Relaxed surfaces of MgVB4 (P6/mmm)

Miller indices refer to the conventional cell with roughly a = 3.0 Å, c = 6.7 Å. A slab's termination, or an adsorbate's site, needn't be the most stable one. Unless it was free, the lattice is the bulk crystal's, which may come from another functional.

A (0001) slab (16 B, 4 Mg and 4 V atoms), relaxed in PBEsol:
24
Lattice="2.9762 0 0 0 5.155 0 0 0 27.9704" pbc="T T F"
Mg 0 0 7.434
B 1.488 0.874 9.14
B 0 1.727 9.147
B 0 3.428 9.147
B 1.488 4.281 9.14
V 0 0 10.633
V 1.488 2.578 10.628
B 1.488 0.86 12.161
B 0 1.719 12.168
B 0 3.436 12.168
B 1.488 4.295 12.161
Mg 0 0 13.987
Mg 1.488 2.578 13.984
B 1.488 0.859 15.802
B 0 1.717 15.809
B 0 3.438 15.809
B 1.488 4.296 15.802
V 0 0 17.343
V 1.488 2.578 17.337
B 1.488 0.851 18.823
B 0 1.703 18.83
B 0 3.452 18.83
B 1.488 4.304 18.823
Mg 1.488 2.578 20.537

A (0001) slab (8 B, 2 Mg and 2 V atoms), relaxed in PBEsol with the first 6 atoms held:
12
Lattice="2.9762 0 0 -1.4881 2.5775 0 0 0 26.1461" pbc="T T F"
V 0 0 10.633
B 1.488 0.859 12.161
B 0 1.718 12.161
Mg 0 0 13.985
B 1.488 0.859 15.81
B 0 1.718 15.81
Mg 0 0 7.261
B 1.488 0.859 9.116
B 0 1.718 9.116
V 0 0 17.321
B 1.488 0.859 18.808
B 0 1.718 18.808
